Relaxed structures: I4/mmm ZrH2(101) on Fm-3m Al(110)

9 cells of ZrH2(101) on 8 of Al(110), with [10-1] along [1-10]; the film is strained by +0.8% and −0.6% in the plane and −0.1% along its normal. The learned potential PET-MAD placed the film on the substrate, for up to three pairs of terminations. DFT then relaxed up to 6 Å on each side of the interface, with the rest of the substrate held and the rest of the film rigid, and the same atoms of each slab alone.

The interface (72 Al, 72 H and 36 Zr atoms), relaxed in r2SCAN+rVV10:
180
Lattice="-5.6254 0 0 -2.8127 -15.911 0 0 0 35.84" pbc="T T F"
Al -5.626 -11.933 6.578
Al -2.813 -11.933 6.578
Al -5.626 -7.955 6.578
Al -2.813 -7.955 6.578
Al -5.626 -3.977 6.578
Al -2.813 -3.977 6.578
Al -2.813 0.001 6.578
Al 0 0.001 6.578
Al -7.033 -13.923 7.898
Al -4.22 -13.923 7.898
Al -7.033 -9.946 7.898
Al -4.22 -9.946 7.898
Al -4.22 -5.968 7.898
Al -1.407 -5.968 7.898
Al -4.22 -1.99 7.898
Al -1.407 -1.99 7.898
Al -5.624 -11.935 9.37
Al -2.812 -11.935 9.37
Al -5.624 -7.957 9.37
Al -2.812 -7.957 9.37
Al -5.624 -3.979 9.37
Al -2.812 -3.979 9.37
Al -5.624 -0.001 9.37
Al -2.812 -0.001 9.37
Al -7.031 -13.924 10.74
Al -4.218 -13.924 10.74
Al -7.031 -9.946 10.74
Al -4.218 -9.946 10.74
Al -4.218 -5.968 10.74
Al -1.405 -5.968 10.74
Al -4.218 -1.991 10.74
Al -1.405 -1.991 10.74
Al -5.625 -11.933 12.18
Al -2.813 -11.933 12.18
Al -5.625 -7.955 12.18
Al -2.813 -7.955 12.18
Al -5.625 -3.978 12.18
Al -2.813 -3.978 12.18
Al -2.813 0 12.18
Al 0 0 12.18
Al -7.042 -13.935 13.626
Al -4.23 -13.907 13.628
Al -7.042 -9.958 13.637
Al -4.227 -9.934 13.599
Al -4.223 -5.964 13.584
Al -1.414 -5.966 13.635
Al -4.224 -1.996 13.596
Al -1.414 -1.974 13.637
Al -2.83 -15.905 15.018
Al -5.646 -11.937 15.02
Al -2.833 -11.928 15.024
Al -5.647 -7.955 15.003
Al -2.829 -7.951 15.007
Al -5.645 -3.977 15.002
Al -2.828 -3.977 15.006
Al -2.833 -0.001 15.025
Al -4.251 -5.965 16.344
Al -4.253 -9.94 16.393
Al -4.253 -1.99 16.384
Al -4.254 -13.957 16.491
Al -7.071 -13.886 16.485
Al -7.059 -9.899 16.52
Al -1.431 -5.961 16.529
Al -1.429 -2.027 16.523
Al -2.823 -15.885 17.764
Al -5.635 -11.963 17.765
Al -2.834 -11.836 17.78
Al -5.645 -7.949 17.754
Al -2.861 -7.902 17.773
Al -5.645 -3.982 17.755
Al -2.862 -4.018 17.774
Al -2.837 -0.093 17.781
H -3.508 -5.947 19.547
H -3.485 -2.407 19.55
H -6.234 -14.783 19.565
H -3.418 -13.021 19.573
H -6.199 -11.25 19.594
H -3.482 -9.488 19.552
H -6.21 -7.717 19.629
H -6.211 -4.173 19.633
H -0.575 -0.64 19.603
Zr -1.545 -5.947 19.945
Zr -7.158 -9.496 20.01
Zr -1.536 -2.397 20.004
Zr -4.316 -14.785 20.121
Zr -7.125 -13.02 20.126
Zr -4.306 -11.265 20.205
Zr -4.316 -7.725 20.231
Zr -4.316 -4.172 20.232
Zr -4.305 -0.631 20.207
H -8.007 -14.766 20.892
H -5.192 -13.039 20.894
H -2.358 -11.239 20.887
H -5.234 -9.499 20.876
H -2.358 -7.711 20.862
H -5.254 -5.948 20.861
H -2.358 -4.181 20.862
H -5.236 -2.395 20.873
H -2.357 -0.654 20.887
H -4.244 -14.79 22.231
H -7.056 -13.012 22.234
H -7.063 -9.477 22.179
H -1.443 -5.945 22.156
H -1.439 -2.413 22.177
H -4.247 -11.251 22.283
H -4.257 -7.712 22.3
H -4.258 -4.178 22.301
H -4.248 -0.641 22.286
Zr -2.312 -11.24 22.944
Zr -2.314 -7.709 22.925
Zr -2.314 -4.181 22.925
Zr -2.313 -0.651 22.944
Zr -7.949 -14.778 22.959
Zr -5.135 -13.024 22.959
Zr -5.155 -9.484 22.96
Zr -5.166 -5.946 22.957
Zr -5.157 -2.408 22.96
H -5.974 -14.795 23.634
H -3.16 -13.006 23.635
H -5.977 -11.256 23.635
H -3.165 -9.473 23.631
H -5.987 -7.716 23.632
H -3.169 -5.945 23.628
H -5.988 -4.176 23.632
H -3.167 -2.417 23.63
H -0.353 -0.635 23.635
H -7.707 -14.783 25.018
H -4.894 -13.015 25.018
H -2.082 -11.247 25.018
H -4.894 -9.479 25.018
H -2.082 -7.711 25.018
H -4.894 -5.943 25.018
H -2.082 -4.175 25.018
H -4.894 -2.407 25.018
H -2.082 -0.639 25.018
Zr -5.752 -14.783 25.697
Zr -2.939 -13.015 25.697
Zr -5.752 -11.247 25.697
Zr -2.939 -9.479 25.697
Zr -5.752 -7.712 25.697
Zr -2.939 -5.944 25.697
Zr -5.752 -4.176 25.697
Zr -2.94 -2.408 25.697
Zr -0.127 -0.64 25.697
H -3.788 -14.784 26.453
H -6.6 -13.016 26.453
H -3.788 -11.248 26.453
H -6.6 -9.48 26.453
H -3.788 -7.712 26.453
H -6.6 -5.944 26.453
H -3.788 -4.176 26.453
H -0.975 -2.409 26.453
H -3.788 -0.641 26.453
H -5.497 -14.785 27.824
H -2.684 -13.017 27.824
H -5.497 -11.249 27.824
H -2.684 -9.482 27.824
H -5.497 -7.714 27.824
H -2.684 -5.946 27.824
H -5.497 -4.178 27.824
H -2.684 -2.41 27.824
H -5.497 -0.642 27.824
Zr -3.524 -14.784 28.48
Zr -6.337 -13.017 28.48
Zr -3.524 -11.249 28.48
Zr -6.337 -9.481 28.48
Zr -3.524 -7.713 28.48
Zr -6.337 -5.945 28.48
Zr -3.524 -4.177 28.48
Zr -0.712 -2.409 28.48
Zr -3.524 -0.641 28.48
H -7.237 -14.781 29.345
H -4.424 -13.013 29.345
H -7.237 -11.245 29.345
H -4.424 -9.477 29.345
H -1.611 -7.71 29.345
H -4.424 -5.942 29.345
H -1.611 -4.174 29.345
H -4.424 -2.406 29.345
H -1.611 -0.638 29.345

The strained slab of I4/mmm ZrH2(101) alone (72 H and 36 Zr atoms), relaxed in r2SCAN+rVV10:
108
Lattice="-5.6254 0 0 -2.8127 -15.911 0 0 0 23.04" pbc="T T F"
H -6.605 -14.78 6.551
H -3.792 -13.012 6.55
H -6.605 -11.245 6.55
H -3.793 -9.477 6.55
H -6.606 -7.709 6.55
H -3.793 -5.941 6.551
H -0.981 -4.173 6.551
H -3.794 -2.405 6.551
H -0.981 -0.637 6.551
Zr -4.696 -14.78 7.409
Zr -7.508 -13.012 7.409
Zr -4.696 -11.245 7.409
Zr -1.884 -9.477 7.409
Zr -4.697 -7.709 7.409
Zr -1.884 -5.941 7.409
Zr -4.697 -4.173 7.409
Zr -1.885 -2.405 7.41
Zr -4.697 -0.637 7.409
H -2.724 -14.779 8.031
H -5.536 -13.011 8.031
H -2.723 -11.244 8.031
H -5.536 -9.476 8.031
H -2.724 -7.708 8.031
H -5.537 -5.94 8.031
H -2.724 -4.172 8.031
H -5.537 -2.404 8.031
H -2.724 -0.636 8.031
H -4.426 -14.779 9.414
H -7.239 -13.011 9.414
H -4.426 -11.243 9.414
H -7.239 -9.476 9.414
H -4.426 -7.708 9.414
H -1.614 -5.94 9.414
H -4.426 -4.172 9.414
H -1.613 -2.404 9.414
H -4.426 -0.636 9.414
Zr -8.068 -14.779 10.147
Zr -5.256 -13.011 10.147
Zr -2.443 -11.243 10.147
Zr -5.256 -9.475 10.147
Zr -2.443 -7.707 10.147
Zr -5.256 -5.939 10.147
Zr -2.443 -4.172 10.147
Zr -5.255 -2.404 10.146
Zr -2.443 -0.636 10.147
H -6.099 -14.779 10.828
H -3.287 -13.011 10.828
H -6.099 -11.243 10.828
H -3.287 -9.475 10.828
H -6.099 -7.707 10.829
H -3.287 -5.939 10.829
H -6.099 -4.171 10.829
H -3.286 -2.404 10.829
H -0.474 -0.636 10.829
H -7.763 -14.777 12.198
H -4.951 -13.009 12.198
H -2.138 -11.241 12.198
H -4.951 -9.473 12.198
H -2.138 -7.705 12.198
H -4.951 -5.937 12.198
H -2.138 -4.169 12.198
H -4.951 -2.401 12.198
H -2.138 -0.633 12.198
Zr -5.809 -14.777 12.877
Zr -2.996 -13.009 12.877
Zr -5.809 -11.241 12.877
Zr -2.996 -9.473 12.877
Zr -5.809 -7.705 12.877
Zr -2.996 -5.938 12.877
Zr -5.809 -4.17 12.877
Zr -2.996 -2.402 12.877
Zr -0.183 -0.634 12.877
H -3.844 -14.778 13.633
H -6.657 -13.01 13.633
H -3.844 -11.242 13.633
H -6.657 -9.474 13.633
H -3.844 -7.706 13.633
H -6.657 -5.938 13.633
H -3.844 -4.17 13.633
H -1.032 -2.403 13.633
H -3.844 -0.635 13.633
H -5.554 -14.779 15.004
H -2.741 -13.011 15.004
H -5.554 -11.243 15.004
H -2.741 -9.475 15.004
H -5.554 -7.707 15.004
H -2.741 -5.94 15.004
H -5.554 -4.172 15.004
H -2.741 -2.404 15.004
H -5.554 -0.636 15.004
Zr -3.581 -14.778 15.659
Zr -6.393 -13.01 15.659
Zr -3.581 -11.242 15.659
Zr -6.393 -9.475 15.659
Zr -3.581 -7.707 15.659
Zr -6.393 -5.939 15.659
Zr -3.581 -4.171 15.659
Zr -0.768 -2.403 15.659
Zr -3.581 -0.635 15.659
H -7.293 -14.775 16.525
H -4.481 -13.007 16.525
H -7.293 -11.239 16.525
H -4.481 -9.471 16.525
H -1.668 -7.703 16.525
H -4.481 -5.936 16.525
H -1.668 -4.168 16.525
H -4.481 -2.4 16.525
H -1.668 -0.632 16.525
